Relaxed surfaces of YRh3As (I4mm)

Miller indices refer to the conventional cell with roughly a = 4.0 Å, c = 10.6 Å. A slab's termination, or an adsorbate's site, needn't be the most stable one. Unless it was free, the lattice is the bulk crystal's, which may come from another functional.

A (001) slab (2 As, 6 Rh and 2 Y atoms), relaxed in RPBE with the first 6 atoms held:
10
Lattice="4.0493 0 0 0 4.0493 0 0 0 24.7933" pbc="T T F"
As 0 0 6.4
Rh 2.025 0 7.741
Rh 0 2.025 7.741
Rh 2.025 2.025 9.538
Y 0 0 10.418
As 2.025 2.025 11.876
Rh 2.025 0 13.222
Rh 0 2.025 13.222
Rh 0 0 15.099
Y 2.025 2.025 15.545

A (001) slab with H added as an adsorbate (4 As, 1 H, 12 Rh and 4 Y atoms), relaxed in RPBE with the first 12 atoms held:
21
Lattice="4.0493 4.0493 0 -4.0493 4.0493 0 0 0 24.7933" pbc="T T F"
As 0 0 6.4
As 0 4.049 6.4
Rh 0 2.025 7.741
Rh -2.025 4.049 7.741
Rh 2.025 4.049 7.741
Rh 0 6.074 7.741
Rh -2.025 2.025 9.538
Rh 2.025 2.025 9.538
Y 0 0 10.418
Y 0 4.049 10.418
As -2.025 2.025 11.876
As 2.025 2.025 11.876
Rh 0 2.015 13.248
Rh -2.037 4.053 13.221
Rh 2.037 4.053 13.221
Rh 0 6.097 13.202
Rh 0 4.092 15.044
Rh 0 8.046 15.179
Y -1.976 2.005 15.576
Y 1.976 2.005 15.576
H 0 0.742 16.646

A (001) slab with H added as an adsorbate (4 As, 1 H, 12 Rh and 4 Y atoms), relaxed in RPBE with the first 12 atoms held:
21
Lattice="4.0493 4.0493 0 -4.0493 4.0493 0 0 0 24.7933" pbc="T T F"
As 0 0 6.4
As 0 4.049 6.4
Rh 0 2.025 7.741
Rh -2.025 4.049 7.741
Rh 2.025 4.049 7.741
Rh 0 6.074 7.741
Rh -2.025 2.025 9.538
Rh 2.025 2.025 9.538
Y 0 0 10.418
Y 0 4.049 10.418
As -2.025 2.025 11.876
As 2.025 2.025 11.876
Rh -0.002 2.007 13.205
Rh -2.042 4.047 13.205
Rh 2.036 4.048 13.238
Rh -0.001 6.086 13.238
Rh -0.024 4.026 15.038
Rh 0.033 0.033 15.184
Y 2.064 2.064 15.578
Y 2.007 6.056 15.578
H 3.649 3.649 16.722
